Relaxed structures: Fm-3m Al(100) on Cmcm Pd3Te2(110)

20 cells of Al(100) on 3 of Pd3Te2(110), with [010] along [001]; the film is strained by +0.2% and +0.1% in the plane and −0.1% along its normal. The learned potential PET-MAD placed the film on the substrate, for up to three pairs of terminations. DFT then relaxed up to 6 Å on each side of the interface, with the rest of the substrate held and the rest of the film rigid, and the same atoms of each slab alone.

The interface (Al120Pd72Te48), relaxed in r2SCAN+rVV10:
240
Lattice="0 7.9694 0 -19.9036 0 0 0 0 40.32" pbc="T T F"
Te -15.665 0.084 7.425
Te -9.031 0.084 7.425
Te -2.396 0.084 7.425
Te -15.672 3.902 7.423
Te -9.037 3.902 7.423
Te -2.403 3.902 7.423
Te -19.006 5.984 7.931
Te -12.371 5.984 7.931
Te -5.736 5.984 7.931
Pd -17.986 0.441 8.673
Pd -11.352 0.441 8.673
Pd -4.717 0.441 8.673
Pd -17.989 3.556 8.682
Pd -11.354 3.556 8.682
Pd -4.72 3.556 8.682
Pd -16.464 5.978 8.905
Pd -9.83 5.978 8.905
Pd -3.195 5.978 8.905
Pd -15.641 1.996 9.282
Pd -9.007 1.996 9.282
Pd -2.372 1.996 9.282
Pd -14.028 4.536 9.524
Pd -7.394 4.536 9.524
Pd -0.759 4.536 9.524
Pd -14.028 7.427 9.537
Pd -7.394 7.427 9.537
Pd -0.759 7.427 9.537
Te -19.685 1.993 9.954
Te -13.051 1.993 9.954
Te -6.416 1.993 9.954
Te -16.488 4.016 11.029
Te -9.853 4.016 11.029
Te -3.219 4.016 11.029
Te -16.485 7.94 11.028
Te -9.851 7.94 11.028
Te -3.216 7.94 11.028
Te -13.398 5.975 11.831
Te -6.763 5.975 11.831
Te -0.128 5.975 11.831
Pd -19.039 0.537 12.195
Pd -12.404 0.537 12.195
Pd -5.77 0.537 12.195
Pd -19.035 3.444 12.198
Pd -12.4 3.444 12.198
Pd -5.766 3.444 12.198
Pd -17.478 5.977 12.705
Pd -10.844 5.977 12.705
Pd -4.209 5.977 12.705
Pd -16.671 1.992 12.951
Pd -10.037 1.992 12.951
Pd -3.402 1.992 12.951
Pd -15.091 4.525 13.434
Pd -8.456 4.525 13.434
Pd -1.822 4.525 13.434
Pd -15.091 7.429 13.434
Pd -8.456 7.429 13.434
Pd -1.822 7.429 13.434
Te -14.147 1.992 13.722
Te -7.512 1.992 13.722
Te -0.878 1.992 13.722
Te -17.64 0 14.681
Te -11.006 0 14.681
Te -4.371 0 14.681
Te -17.64 3.985 14.681
Te -11.006 3.985 14.681
Te -4.371 3.985 14.681
Te -14.499 5.977 15.64
Te -7.865 5.977 15.64
Te -1.23 5.977 15.64
Pd -13.556 0.54 15.928
Pd -6.921 0.54 15.928
Pd -0.286 0.54 15.928
Pd -13.556 3.445 15.928
Pd -6.921 3.445 15.928
Pd -0.286 3.445 15.928
Pd -11.99 5.991 16.43
Pd -5.367 6.008 16.441
Pd -18.619 6.045 16.487
Pd -11.183 1.948 16.629
Pd -4.525 1.958 16.683
Pd -17.8 2.029 16.759
Pd -9.632 4.526 17.054
Pd -3.021 4.516 17.058
Pd -16.198 7.517 17.05
Pd -16.222 4.607 17.167
Pd -9.613 7.429 17.212
Pd -2.944 7.438 17.179
Te -8.617 1.962 17.329
Te -1.957 1.995 17.422
Te -15.212 2.038 17.503
Te -12.104 3.949 18.196
Te -5.514 3.988 18.253
Te -18.65 4.088 18.308
Te -12.088 7.938 18.3
Te -18.633 0.056 18.386
Te -5.498 7.942 18.364
Te -14.941 6.191 19.121
Te -2.055 5.765 19.224
Te -8.895 5.802 19.301
Pd -1.165 0.414 19.462
Pd -8.066 0.308 19.734
Te -9.743 2.308 20.127
Pd -6.343 6.069 20.265
Te -3.212 1.983 20.406
Te -16.371 2.373 20.524
Pd -7.183 3.489 20.777
Pd -3.675 7.168 20.912
Pd -5.802 1.004 21.122
Pd -14.387 0.529 21.228
Pd -18.423 0.551 21.15
Pd -18.369 4.407 21.191
Pd -14.408 4.442 21.239
Pd -12.247 2.48 21.313
Pd -0.644 2.519 21.324
Pd -16.418 6.487 21.297
Pd -12.253 6.589 21.305
Pd -10.239 4.598 21.368
Pd -0.542 6.465 21.386
Pd -2.97 4.498 21.647
Pd -9.905 0.512 22.04
Al -7.597 7.2 22.112
Al -5.207 3.167 22.351
Al -5.147 5.793 22.423
Al -7.728 1.807 22.506
Al -16.399 0.511 22.838
Al -0.451 0.528 22.836
Al -18.408 2.498 22.828
Al -14.335 2.493 22.843
Al -16.389 4.485 22.841
Al -12.405 4.54 22.808
Al -8.083 4.573 22.81
Al -18.388 6.475 22.811
Al -14.353 6.494 22.806
Al -12.379 0.515 22.884
Al -0.464 4.484 22.872
Al -4.397 0.499 23.036
Al -2.44 6.535 23.02
Al -2.438 2.532 23.096
Al -10.368 2.73 23.082
Al -10.33 6.339 23.053
Al -10.328 0.522 24.811
Al -6.521 0.545 24.752
Al -16.359 2.51 24.807
Al -6.229 4.516 24.776
Al -18.359 0.511 24.879
Al -14.357 0.518 24.885
Al -2.344 0.515 24.939
Al -12.392 2.539 24.922
Al -4.433 2.481 24.94
Al -0.384 2.541 24.935
Al -8.346 2.648 24.947
Al -18.34 4.523 24.891
Al -14.358 4.521 24.871
Al -2.427 4.544 24.929
Al -8.308 6.434 24.86
Al -16.352 6.498 24.866
Al -12.401 6.506 24.921
Al -0.388 6.487 24.914
Al -10.407 4.558 25.047
Al -4.418 6.557 24.974
Al -16.35 0.526 26.909
Al -12.356 0.541 26.941
Al -8.375 0.54 26.881
Al -4.429 0.54 26.942
Al -18.316 2.531 26.921
Al -14.367 2.527 26.916
Al -6.402 2.535 26.915
Al -2.409 2.528 26.942
Al -16.334 4.528 26.916
Al -4.4 4.519 26.932
Al -18.331 6.504 26.949
Al -14.352 6.516 26.936
Al -6.401 6.518 26.895
Al -0.402 0.532 26.963
Al -10.376 2.51 26.951
Al -12.373 4.526 26.975
Al -8.37 4.547 26.961
Al -0.428 4.517 26.957
Al -10.363 6.549 26.969
Al -2.405 6.514 26.978
Al -18.332 0.54 28.979
Al -14.352 0.54 28.979
Al -10.371 0.54 28.979
Al -6.39 0.54 28.979
Al -2.409 0.54 28.979
Al -16.342 2.532 28.979
Al -12.361 2.532 28.979
Al -8.38 2.532 28.979
Al -4.4 2.532 28.979
Al -0.419 2.532 28.979
Al -18.332 4.525 28.979
Al -14.352 4.525 28.979
Al -10.371 4.525 28.979
Al -6.39 4.525 28.979
Al -2.409 4.525 28.979
Al -16.342 6.517 28.979
Al -12.361 6.517 28.979
Al -8.38 6.517 28.979
Al -4.4 6.517 28.979
Al -0.419 6.517 28.979
Al -16.342 0.539 30.99
Al -12.361 0.539 30.99
Al -8.381 0.539 30.99
Al -4.4 0.539 30.99
Al -0.419 0.539 30.99
Al -18.332 2.531 30.99
Al -14.352 2.531 30.99
Al -10.371 2.531 30.99
Al -6.39 2.531 30.99
Al -2.409 2.531 30.99
Al -16.342 4.523 30.99
Al -12.361 4.523 30.99
Al -8.381 4.523 30.99
Al -4.4 4.523 30.99
Al -0.419 4.523 30.99
Al -18.332 6.516 30.99
Al -14.352 6.516 30.99
Al -10.371 6.516 30.99
Al -6.39 6.516 30.99
Al -2.409 6.516 30.99
Al -18.331 0.538 33.018
Al -14.351 0.538 33.018
Al -10.37 0.538 33.018
Al -6.389 0.538 33.018
Al -2.408 0.538 33.018
Al -16.341 2.53 33.018
Al -12.36 2.53 33.018
Al -8.379 2.53 33.018
Al -4.399 2.53 33.018
Al -0.418 2.53 33.018
Al -18.331 4.522 33.018
Al -14.351 4.522 33.018
Al -10.37 4.522 33.018
Al -6.389 4.522 33.018
Al -2.408 4.522 33.018
Al -16.341 6.515 33.018
Al -12.36 6.515 33.018
Al -8.379 6.515 33.018
Al -4.399 6.515 33.018
Al -0.418 6.515 33.018

The strained slab of Fm-3m Al(100) alone (Al120), relaxed in r2SCAN+rVV10:
120
Lattice="0 7.9694 0 -19.9036 0 0 0 0 24" pbc="T T F"
Al -16.332 0.544 6.889
Al -12.351 0.544 6.89
Al -8.37 0.544 6.89
Al -4.39 0.544 6.89
Al -0.409 0.544 6.889
Al -18.322 2.537 6.889
Al -14.342 2.537 6.889
Al -10.361 2.537 6.89
Al -6.38 2.537 6.89
Al -2.399 2.537 6.89
Al -16.332 4.529 6.889
Al -12.351 4.529 6.889
Al -8.37 4.529 6.89
Al -4.39 4.529 6.89
Al -0.409 4.529 6.889
Al -18.322 6.521 6.889
Al -14.342 6.521 6.889
Al -10.361 6.521 6.889
Al -6.38 6.521 6.89
Al -2.4 6.521 6.89
Al -18.323 0.544 8.912
Al -14.342 0.544 8.912
Al -10.361 0.544 8.912
Al -6.38 0.544 8.912
Al -2.4 0.544 8.912
Al -16.332 2.537 8.912
Al -12.352 2.537 8.912
Al -8.371 2.537 8.912
Al -4.39 2.537 8.912
Al -0.409 2.537 8.912
Al -18.323 4.529 8.912
Al -14.342 4.529 8.912
Al -10.361 4.529 8.912
Al -6.38 4.529 8.912
Al -2.4 4.529 8.912
Al -16.332 6.521 8.912
Al -12.352 6.521 8.912
Al -8.371 6.521 8.912
Al -4.39 6.521 8.912
Al -0.409 6.521 8.912
Al -16.333 0.544 10.94
Al -12.352 0.544 10.94
Al -8.371 0.544 10.94
Al -4.391 0.544 10.94
Al -0.41 0.544 10.94
Al -18.323 2.537 10.94
Al -14.342 2.537 10.94
Al -10.362 2.537 10.94
Al -6.381 2.537 10.94
Al -2.4 2.537 10.94
Al -16.333 4.529 10.94
Al -12.352 4.529 10.94
Al -8.371 4.529 10.94
Al -4.391 4.529 10.94
Al -0.41 4.529 10.94
Al -18.323 6.521 10.94
Al -14.342 6.521 10.94
Al -10.362 6.521 10.94
Al -6.381 6.521 10.94
Al -2.4 6.521 10.94
Al -18.324 0.544 13.009
Al -14.343 0.544 13.009
Al -10.362 0.544 13.009
Al -6.381 0.544 13.009
Al -2.401 0.544 13.009
Al -16.333 2.537 13.009
Al -12.353 2.537 13.009
Al -8.372 2.537 13.009
Al -4.391 2.537 13.009
Al -0.41 2.537 13.009
Al -18.324 4.529 13.009
Al -14.343 4.529 13.009
Al -10.362 4.529 13.009
Al -6.381 4.529 13.009
Al -2.401 4.529 13.009
Al -16.333 6.521 13.009
Al -12.353 6.521 13.009
Al -8.372 6.521 13.009
Al -4.391 6.521 13.009
Al -0.41 6.521 13.009
Al -16.333 0.543 15.02
Al -12.353 0.543 15.02
Al -8.372 0.543 15.02
Al -4.391 0.543 15.02
Al -0.41 0.543 15.02
Al -18.324 2.536 15.02
Al -14.343 2.536 15.02
Al -10.362 2.536 15.02
Al -6.381 2.536 15.02
Al -2.401 2.536 15.02
Al -16.333 4.528 15.02
Al -12.353 4.528 15.02
Al -8.372 4.528 15.02
Al -4.391 4.528 15.02
Al -0.41 4.528 15.02
Al -18.324 6.52 15.02
Al -14.343 6.52 15.02
Al -10.362 6.52 15.02
Al -6.381 6.52 15.02
Al -2.401 6.52 15.02
Al -18.323 0.542 17.047
Al -14.342 0.542 17.047
Al -10.361 0.542 17.047
Al -6.38 0.542 17.047
Al -2.4 0.542 17.047
Al -16.332 2.535 17.047
Al -12.351 2.535 17.047
Al -8.371 2.535 17.047
Al -4.39 2.535 17.047
Al -0.409 2.535 17.047
Al -18.323 4.527 17.047
Al -14.342 4.527 17.047
Al -10.361 4.527 17.047
Al -6.38 4.527 17.047
Al -2.4 4.527 17.047
Al -16.332 6.519 17.047
Al -12.351 6.519 17.047
Al -8.371 6.519 17.047
Al -4.39 6.519 17.047
Al -0.409 6.519 17.047

The interface (Al120Pd72Te48), relaxed in r2SCAN+rVV10:
240
Lattice="0 7.9694 0 -19.9036 0 0 0 0 40.32" pbc="T T F"
Te -15.778 3.963 7.151
Te -9.143 3.963 7.151
Te -2.509 3.963 7.151
Te -19.016 6.099 7.669
Te -12.382 6.099 7.669
Te -5.747 6.099 7.669
Pd -18.084 3.646 8.436
Pd -11.45 3.646 8.436
Pd -4.815 3.646 8.436
Pd -18.087 0.475 8.552
Pd -11.452 0.475 8.552
Pd -4.817 0.475 8.552
Pd -16.512 6.048 8.659
Pd -9.878 6.048 8.659
Pd -3.243 6.048 8.659
Pd -15.77 2.029 8.979
Pd -9.136 2.029 8.979
Pd -2.501 2.029 8.979
Pd -14.101 4.633 9.222
Pd -7.466 4.633 9.222
Pd -0.832 4.633 9.222
Pd -14.079 7.473 9.336
Pd -7.444 7.473 9.336
Pd -0.81 7.473 9.336
Te -19.828 2.049 9.585
Te -13.194 2.049 9.585
Te -6.559 2.049 9.585
Te -16.465 7.944 10.567
Te -9.83 7.944 10.567
Te -3.196 7.944 10.567
Te -16.547 4.043 10.752
Te -9.912 4.043 10.752
Te -3.277 4.043 10.752
Te -13.415 5.976 11.513
Te -6.78 5.976 11.513
Te -0.146 5.976 11.513
Pd -19.057 0.562 11.823
Pd -12.423 0.562 11.823
Pd -5.788 0.562 11.823
Pd -19.071 3.447 11.846
Pd -12.437 3.447 11.846
Pd -5.802 3.447 11.846
Pd -17.522 6.01 12.38
Pd -10.887 6.01 12.38
Pd -4.253 6.01 12.38
Pd -16.671 1.992 12.592
Pd -10.037 1.992 12.592
Pd -3.402 1.992 12.592
Pd -15.091 4.525 13.074
Pd -8.456 4.525 13.074
Pd -1.822 4.525 13.074
Pd -15.091 7.429 13.074
Pd -8.456 7.429 13.074
Pd -1.822 7.429 13.074
Te -14.147 1.992 13.363
Te -7.512 1.992 13.363
Te -0.878 1.992 13.363
Te -17.64 0 14.322
Te -11.006 0 14.322
Te -4.371 0 14.322
Te -17.64 3.985 14.322
Te -11.006 3.985 14.322
Te -4.371 3.985 14.322
Te -14.499 5.977 15.281
Te -7.865 5.977 15.281
Te -1.23 5.977 15.281
Pd -13.556 0.54 15.569
Pd -6.921 0.54 15.569
Pd -0.286 0.54 15.569
Pd -13.556 3.445 15.569
Pd -6.921 3.445 15.569
Pd -0.286 3.445 15.569
Pd -11.987 5.941 16.051
Pd -5.363 5.937 16.058
Pd -18.608 5.952 16.069
Pd -11.176 2.004 16.239
Pd -17.807 2.011 16.314
Pd -4.579 2.029 16.308
Pd -16.218 4.427 16.768
Pd -9.594 4.502 16.779
Pd -9.566 7.395 16.816
Pd -2.956 7.444 16.819
Pd -2.989 4.605 16.919
Te -2.014 2.028 17.008
Pd -16.171 7.279 16.966
Te -8.592 1.964 17.051
Te -15.252 1.866 17.171
Te -18.702 0.011 17.797
Te -5.454 7.943 17.794
Te -12.091 7.96 17.777
Te -12.198 3.911 17.872
Te -18.758 3.992 17.938
Te -5.524 3.99 17.979
Pd -1.276 0.618 19.109
Pd -1.212 3.562 19.092
Te -9.108 5.888 19.127
Te -15.55 5.537 19.17
Te -2.46 6.052 19.226
Pd -14.411 0.129 19.255
Pd -8.15 0.48 19.251
Pd -7.833 3.515 19.263
Pd -14.269 2.995 19.435
Te -10.142 2.299 19.939
Te -3.266 2.316 20.268
Te -16.092 1.594 20.835
Te -12.583 6.952 20.903
Te -19.334 7.588 20.889
Te -6.12 0.471 20.977
Pd -6.173 4.266 21.516
Pd -4.217 6.416 21.538
Pd -0.085 2.362 21.567
Pd -9.934 4.449 21.571
Pd -2.188 4.411 21.643
Pd -18.094 4.558 21.584
Pd -7.981 6.504 21.574
Pd -16.131 6.691 21.593
Pd -10.204 0.334 21.736
Pd -12.2 2.493 21.664
Pd -14.056 4.64 21.667
Pd -2.11 0.362 21.766
Al -14.233 2.504 23.039
Al -10.07 2.444 23.137
Al -6.128 2.361 23.14
Al -18.031 2.526 23.112
Al -4.201 4.346 23.113
Al -8.044 4.365 23.148
Al -0.152 4.432 23.113
Al -16.104 4.569 23.123
Al -8.148 0.421 23.233
Al -12.185 0.515 23.24
Al -2.145 2.43 23.19
Al -12.045 4.465 23.166
Al -6.099 6.308 23.228
Al -2.155 6.338 23.232
Al -18.093 6.477 23.221
Al -4.113 0.364 23.26
Al -16.107 0.471 23.344
Al -10.053 6.345 23.252
Al -14.13 6.529 23.262
Al -0.149 0.497 23.362
Al -8.104 2.416 25.147
Al -4.149 2.42 25.139
Al -6.122 0.386 25.189
Al -18.06 0.483 25.226
Al -14.095 0.511 25.195
Al -10.126 0.458 25.241
Al -16.067 2.533 25.161
Al -12.097 2.493 25.195
Al -0.153 2.497 25.223
Al -18.083 4.445 25.231
Al -2.154 4.405 25.25
Al -14.062 4.454 25.198
Al -12.081 6.425 25.192
Al -8.134 6.394 25.244
Al -4.095 6.365 25.248
Al -0.175 6.398 25.215
Al -2.153 0.446 25.276
Al -10.075 4.409 25.265
Al -6.123 4.406 25.255
Al -16.089 6.392 25.291
Al -8.114 0.446 27.246
Al -16.066 0.472 27.242
Al -6.125 2.42 27.225
Al -18.066 2.451 27.246
Al -14.081 2.458 27.249
Al -14.076 6.436 27.246
Al -4.138 0.441 27.251
Al -0.151 0.445 27.266
Al -12.096 0.45 27.256
Al -10.113 2.433 27.273
Al -2.144 2.429 27.266
Al -16.066 4.438 27.271
Al -12.095 4.433 27.27
Al -8.11 4.41 27.279
Al -4.129 4.405 27.281
Al -0.152 4.433 27.283
Al -18.066 6.435 27.26
Al -10.1 6.425 27.278
Al -6.118 6.413 27.255
Al -2.145 6.416 27.286
Al -18.064 0.446 29.308
Al -14.083 0.446 29.308
Al -10.103 0.446 29.308
Al -6.122 0.446 29.308
Al -2.141 0.446 29.308
Al -16.074 2.439 29.308
Al -12.093 2.439 29.308
Al -8.112 2.439 29.308
Al -4.131 2.439 29.308
Al -0.151 2.439 29.308
Al -18.064 4.431 29.308
Al -14.083 4.431 29.308
Al -10.103 4.431 29.308
Al -6.122 4.431 29.308
Al -2.141 4.431 29.308
Al -16.074 6.423 29.308
Al -12.093 6.423 29.308
Al -8.112 6.423 29.308
Al -4.131 6.423 29.308
Al -0.151 6.423 29.308
Al -16.074 0.445 31.319
Al -12.093 0.445 31.319
Al -8.112 0.445 31.319
Al -4.132 0.445 31.319
Al -0.151 0.445 31.319
Al -18.064 2.437 31.319
Al -14.084 2.437 31.319
Al -10.103 2.437 31.319
Al -6.122 2.437 31.319
Al -2.141 2.437 31.319
Al -16.074 4.43 31.319
Al -12.093 4.43 31.319
Al -8.112 4.43 31.319
Al -4.132 4.43 31.319
Al -0.151 4.43 31.319
Al -18.064 6.422 31.319
Al -14.084 6.422 31.319
Al -10.103 6.422 31.319
Al -6.122 6.422 31.319
Al -2.141 6.422 31.319
Al -18.063 0.444 33.347
Al -14.082 0.444 33.347
Al -10.102 0.444 33.347
Al -6.121 0.444 33.347
Al -2.14 0.444 33.347
Al -16.073 2.436 33.347
Al -12.092 2.436 33.347
Al -8.111 2.436 33.347
Al -4.13 2.436 33.347
Al -0.15 2.436 33.347
Al -18.063 4.429 33.347
Al -14.082 4.429 33.347
Al -10.102 4.429 33.347
Al -6.121 4.429 33.347
Al -2.14 4.429 33.347
Al -16.073 6.421 33.347
Al -12.092 6.421 33.347
Al -8.111 6.421 33.347
Al -4.13 6.421 33.347
Al -0.15 6.421 33.347

The interface (Al120Pd72Te48), relaxed in r2SCAN+rVV10:
240
Lattice="0 7.9694 0 -19.9036 0 0 0 0 40.32" pbc="T T F"
Te -19.043 5.971 7.162
Te -12.409 5.971 7.162
Te -5.774 5.971 7.162
Pd -18.141 0.366 8.072
Pd -11.507 0.366 8.072
Pd -4.872 0.366 8.072
Pd -18.138 3.609 8.077
Pd -11.504 3.609 8.077
Pd -4.869 3.609 8.077
Pd -16.603 5.973 8.279
Pd -9.968 5.973 8.279
Pd -3.334 5.973 8.279
Pd -15.841 1.99 8.51
Pd -9.206 1.99 8.51
Pd -2.572 1.99 8.51
Pd -14.159 4.554 8.781
Pd -7.524 4.554 8.781
Pd -0.89 4.554 8.781
Pd -14.157 7.394 8.781
Pd -7.523 7.394 8.781
Pd -0.888 7.394 8.781
Te -19.9 1.989 9
Te -13.265 1.989 9
Te -6.631 1.989 9
Te -16.485 7.932 10.048
Te -9.85 7.932 10.048
Te -3.216 7.932 10.048
Te -16.483 4.018 10.052
Te -9.849 4.018 10.052
Te -3.214 4.018 10.052
Te -13.409 5.975 10.968
Te -6.775 5.975 10.968
Te -0.14 5.975 10.968
Pd -19.068 0.554 11.262
Pd -12.434 0.554 11.262
Pd -5.799 0.554 11.262
Pd -19.064 3.426 11.259
Pd -12.43 3.426 11.259
Pd -5.795 3.426 11.259
Pd -17.496 5.976 11.753
Pd -10.862 5.976 11.753
Pd -4.227 5.976 11.753
Pd -16.666 1.991 11.982
Pd -10.032 1.991 11.982
Pd -3.397 1.991 11.982
Pd -15.091 4.525 12.488
Pd -8.456 4.525 12.488
Pd -1.822 4.525 12.488
Pd -15.091 7.429 12.488
Pd -8.456 7.429 12.488
Pd -1.822 7.429 12.488
Te -14.147 1.992 12.776
Te -7.512 1.992 12.776
Te -0.878 1.992 12.776
Te -17.64 0 13.735
Te -11.006 0 13.735
Te -4.371 0 13.735
Te -17.64 3.985 13.735
Te -11.006 3.985 13.735
Te -4.371 3.985 13.735
Te -14.499 5.977 14.694
Te -7.865 5.977 14.694
Te -1.23 5.977 14.694
Pd -13.556 0.54 14.982
Pd -6.921 0.54 14.982
Pd -0.286 0.54 14.982
Pd -13.556 3.445 14.982
Pd -6.921 3.445 14.982
Pd -0.286 3.445 14.982
Pd -18.61 5.977 15.465
Pd -11.975 5.977 15.465
Pd -5.341 5.977 15.465
Pd -17.803 1.992 15.711
Pd -11.168 1.992 15.711
Pd -4.534 1.992 15.711
Pd -2.97 4.537 16.34
Pd -16.273 4.591 16.271
Pd -16.254 7.436 16.295
Pd -2.937 7.369 16.342
Pd -9.545 4.538 16.366
Pd -9.607 7.383 16.371
Te -15.291 1.98 16.474
Te -8.629 1.991 16.5
Te -2.019 1.989 16.514
Te -18.843 0.025 17.309
Te -12.143 0.003 17.307
Te -5.479 3.929 17.337
Te -18.85 4.021 17.339
Te -12.095 4.027 17.307
Te -5.443 7.926 17.325
Pd -14.542 3.665 18.396
Pd -7.82 0.376 18.545
Pd -1.36 0.496 18.644
Te -15.858 6.097 18.609
Pd -1.403 3.485 18.686
Te -9.114 5.902 18.706
Pd -14.9 0.729 18.788
Pd -8.027 3.347 18.775
Te -2.63 5.967 18.751
Pd -19.883 6.051 19.043
Pd -13.236 6.091 19
Pd -12.316 2.042 19.139
Pd -6.457 5.848 19.053
Pd -18.911 2.075 19.224
Pd -5.472 1.856 19.253
Te -9.816 1.472 19.921
Te -16.45 2.768 19.965
Te -2.975 1.947 20.261
Te -13.135 0.119 20.806
Te -12.459 4.218 20.814
Te -18.835 7.864 20.785
Te -6.289 3.829 20.865
Te -19.811 4.138 20.956
Te -6.079 7.755 20.967
Pd -4.023 5.543 21.392
Pd -1.766 7.505 21.431
Pd -15.747 5.007 21.498
Pd -9.705 7.239 21.553
Pd -15.588 0.999 21.709
Pd -9.764 3.455 21.669
Al -1.827 5.281 22.794
Al -3.752 3.375 22.86
Al -9.693 1.302 23.024
Al -17.765 5.123 22.974
Al -1.83 1.326 23.117
Al -15.742 3.14 23.112
Al -13.742 5.141 23.112
Al -15.725 6.98 23.122
Al -11.679 7.246 23.129
Al -7.768 7.279 23.138
Al -3.733 7.346 23.086
Al -17.651 1.108 23.161
Al -5.688 1.439 23.169
Al -7.772 3.349 23.172
Al -9.706 5.354 23.206
Al -5.737 5.37 23.236
Al -19.817 7.22 23.206
Al -13.698 1.26 23.293
Al -19.633 3.029 23.325
Al -11.667 3.216 23.272
Al -1.836 3.319 25.009
Al -11.648 1.227 25.13
Al -7.749 1.306 25.055
Al -3.725 1.31 25.106
Al -17.639 3.193 25.115
Al -13.742 3.248 25.147
Al -5.686 3.333 25.116
Al -19.709 5.189 25.061
Al -11.699 5.248 25.128
Al -3.727 5.305 25.127
Al -17.669 7.145 25.1
Al -13.726 7.188 25.118
Al -5.74 7.324 25.143
Al -19.7 1.157 25.195
Al -15.708 1.208 25.228
Al -15.711 5.189 25.235
Al -7.761 5.281 25.164
Al -1.805 7.217 25.19
Al -9.708 3.257 25.252
Al -9.712 7.258 25.257
Al -19.686 3.243 27.149
Al -17.694 1.237 27.193
Al -13.691 1.238 27.174
Al -9.712 1.267 27.222
Al -5.75 1.287 27.156
Al -1.767 1.274 27.167
Al -15.704 3.223 27.218
Al -11.726 3.251 27.182
Al -7.708 3.263 27.186
Al -3.743 3.262 27.158
Al -17.708 5.207 27.166
Al -13.71 5.234 27.178
Al -9.717 5.247 27.224
Al -1.758 5.231 27.172
Al -5.717 5.266 27.159
Al -19.676 7.207 27.179
Al -15.708 7.214 27.203
Al -11.72 7.232 27.179
Al -7.715 7.257 27.188
Al -3.745 7.266 27.195
Al -19.672 1.256 29.234
Al -15.691 1.256 29.234
Al -11.711 1.256 29.234
Al -7.73 1.256 29.234
Al -3.749 1.256 29.234
Al -17.682 3.248 29.234
Al -13.701 3.248 29.234
Al -9.72 3.248 29.234
Al -5.74 3.248 29.234
Al -1.759 3.248 29.234
Al -19.672 5.24 29.234
Al -15.691 5.24 29.234
Al -11.711 5.24 29.234
Al -7.73 5.24 29.234
Al -3.749 5.24 29.234
Al -17.682 7.233 29.234
Al -13.701 7.233 29.234
Al -9.72 7.233 29.234
Al -5.74 7.233 29.234
Al -1.759 7.233 29.234
Al -17.682 1.255 31.245
Al -13.701 1.255 31.245
Al -9.72 1.255 31.245
Al -5.74 1.255 31.245
Al -1.759 1.255 31.245
Al -19.672 3.247 31.245
Al -15.692 3.247 31.245
Al -11.711 3.247 31.245
Al -7.73 3.247 31.245
Al -3.749 3.247 31.245
Al -17.682 5.239 31.245
Al -13.701 5.239 31.245
Al -9.72 5.239 31.245
Al -5.74 5.239 31.245
Al -1.759 5.239 31.245
Al -19.672 7.232 31.245
Al -15.692 7.232 31.245
Al -11.711 7.232 31.245
Al -7.73 7.232 31.245
Al -3.749 7.232 31.245
Al -19.671 1.254 33.273
Al -15.69 1.254 33.273
Al -11.71 1.254 33.273
Al -7.729 1.254 33.273
Al -3.748 1.254 33.273
Al -17.681 3.246 33.273
Al -13.7 3.246 33.273
Al -9.719 3.246 33.273
Al -5.739 3.246 33.273
Al -1.758 3.246 33.273
Al -19.671 5.238 33.273
Al -15.69 5.238 33.273
Al -11.71 5.238 33.273
Al -7.729 5.238 33.273
Al -3.748 5.238 33.273
Al -17.681 7.231 33.273
Al -13.7 7.231 33.273
Al -9.719 7.231 33.273
Al -5.739 7.231 33.273
Al -1.758 7.231 33.273
